Relaxed surfaces of Ni3Ge2 (Pnma)

Miller indices refer to the conventional cell with roughly a = 6.6 Å, b = 5.0 Å, c = 7.6 Å. A slab's termination, or an adsorbate's site, needn't be the most stable one. Unless it was free, the lattice is the bulk crystal's, which may come from another functional.

A (001) slab (8 Ge and 12 Ni atoms), relaxed in RPBE:
20
Lattice="5.0406 0 0 0 6.7407 0 0 0 20.0339" pbc="T T F"
Ge 3.78 2.925 6.939
Ni 1.26 2.728 6.978
Ge 1.26 0.33 7.247
Ni 0.058 4.978 7.288
Ni 2.462 4.978 7.288
Ge 3.78 6.361 8.659
Ni 0.008 1.725 8.909
Ni 2.512 1.725 8.909
Ge 1.26 3.977 9.22
Ni 3.78 3.976 9.255
Ge 1.26 0.607 10.814
Ni 3.78 0.606 10.779
Ni 0.008 5.096 11.125
Ni 2.512 5.096 11.125
Ge 3.78 2.991 11.375
Ni 0.058 1.607 12.746
Ni 2.462 1.607 12.746
Ge 1.26 3.7 12.787
Ni 1.26 6.098 13.056
Ge 3.78 6.295 13.095

A (001) slab with H added as an adsorbate (8 Ge, 1 H and 12 Ni atoms), relaxed in RPBE with the first 10 atoms held:
21
Lattice="5.0406 0 0 0 6.7407 0 0 0 20.0339" pbc="T T F"
Ni 1.26 2.728 5.728
Ge 3.78 2.925 5.689
Ge 1.26 0.33 5.997
Ni 0.058 4.978 6.038
Ni 2.462 4.978 6.038
Ge 3.78 6.361 7.409
Ni 0.008 1.725 7.659
Ni 2.512 1.725 7.659
Ge 1.26 3.977 7.97
Ni 3.78 3.976 8.005
Ge 1.26 0.608 9.534
Ni 3.78 0.646 9.535
Ni 0.009 5.13 9.848
Ni 2.512 5.13 9.848
Ge 3.78 3.01 10.151
Ni 0.058 1.616 11.536
Ni 2.463 1.616 11.536
Ge 1.26 3.738 11.483
Ni 1.26 6.114 11.823
Ge 3.78 6.263 11.768
H 1.26 0.892 12.562

A (001) slab with H added as an adsorbate (8 Ge, 1 H and 12 Ni atoms), relaxed in RPBE with the first 10 atoms held:
21
Lattice="5.0406 0 0 0 6.7407 0 0 0 20.0339" pbc="T T F"
Ni 1.26 2.728 5.728
Ge 3.78 2.925 5.689
Ge 1.26 0.33 5.997
Ni 0.058 4.978 6.038
Ni 2.462 4.978 6.038
Ge 3.78 6.361 7.409
Ni 0.008 1.725 7.659
Ni 2.512 1.725 7.659
Ge 1.26 3.977 7.97
Ni 3.78 3.976 8.005
Ni 3.78 0.566 9.538
Ge 1.26 0.605 9.618
Ni 0.002 5.047 9.895
Ni 2.518 5.047 9.895
Ge 3.78 2.918 10.05
Ni 0.023 1.656 11.623
Ni 2.497 1.656 11.623
Ge 1.26 3.718 11.58
Ni 1.26 6.103 11.802
Ge 3.78 6.249 11.832
H 3.78 2.127 12.534

A (001) slab with S added as an adsorbate (8 Ge, 12 Ni and 1 S atoms), relaxed in RPBE with the first 10 atoms held:
21
Lattice="5.0406 0 0 0 6.7407 0 0 0 20.0339" pbc="T T F"
Ni 1.26 2.728 5.728
Ge 3.78 2.925 5.689
Ge 1.26 0.33 5.997
Ni 0.058 4.978 6.038
Ni 2.462 4.978 6.038
Ge 3.78 6.361 7.409
Ni 0.008 1.725 7.659
Ni 2.512 1.725 7.659
Ge 1.26 3.977 7.97
Ni 3.78 3.976 8.005
Ge 1.26 0.624 9.588
Ni 3.78 0.68 9.556
Ni 0.012 5.142 9.831
Ni 2.508 5.142 9.832
Ge 3.78 3.015 10.143
Ge 1.259 3.735 11.453
Ni 0.025 1.616 11.609
Ni 2.493 1.617 11.608
Ge 3.78 6.197 11.743
Ni 1.259 6.05 11.915
S 1.261 0.987 13.346

A (001) slab with S added as an adsorbate (8 Ge, 12 Ni and 1 S atoms), relaxed in RPBE with the first 10 atoms held:
21
Lattice="5.0406 0 0 0 6.7407 0 0 0 20.0339" pbc="T T F"
Ni 1.26 2.728 5.728
Ge 3.78 2.925 5.689
Ge 1.26 0.33 5.997
Ni 0.058 4.978 6.038
Ni 2.462 4.978 6.038
Ge 3.78 6.361 7.409
Ni 0.008 1.725 7.659
Ni 2.512 1.725 7.659
Ge 1.26 3.977 7.97
Ni 3.78 3.976 8.005
Ge 1.271 0.658 9.592
Ni 3.764 0.656 9.552
Ni 0.048 5.142 9.784
Ni 2.562 5.155 9.924
Ge 3.737 3.02 10.119
Ni 0.034 1.674 11.495
Ge 1.225 3.748 11.473
Ni 2.463 1.7 11.61
Ni 1.132 6.081 11.823
Ge 3.822 6.279 11.815
S 2.318 0.322 13.401
